Relaxed structures from a DFT study of gaseous GeMe(OH); name: hydroxo(methyl)germanium

They can include metastable forms and fragments. An ion may have rearranged or come apart. Learned potentials proposed many of the starting structures.

The neutral form of GeMe(OH) (1 C, 1 Ge, 4 H and 1 O atoms, singlet), relaxed in ωB97X-D3(BJ):
7
pbc="F F F"
Ge 0.518 0.822 0.803
C 0.214 0.062 -0.997
H -0.86 0.029 -1.201
H 0.58 -0.97 -1.009
H 0.718 0.629 -1.783
O -0.567 -0.357 1.618
H -0.604 -0.216 2.569

The cation of GeMe(OH) (1 C, 1 Ge, 4 H and 1 O atoms, charge +1, doublet), relaxed in ωB97X-D3(BJ):
7
pbc="F F F"
Ge 0.299 0.748 0.735
C 0.228 0.043 -1.108
H -0.841 0.002 -1.339
H 0.663 -0.958 -1.029
H 0.78 0.694 -1.781
O -0.518 -0.333 1.785
H -0.612 -0.197 2.738

The anion of GeMe(OH) (1 C, 1 Ge, 4 H and 1 O atoms, charge -1, doublet), relaxed in ωB97X-D3(BJ):
7
pbc="F F F"
Ge 0.371 1.024 0.725
C 0.179 0 -1.02
H -0.879 -0.192 -1.234
H 0.694 -0.965 -0.953
H 0.607 0.571 -1.852
O -0.49 -0.355 1.707
H -0.482 -0.083 2.627
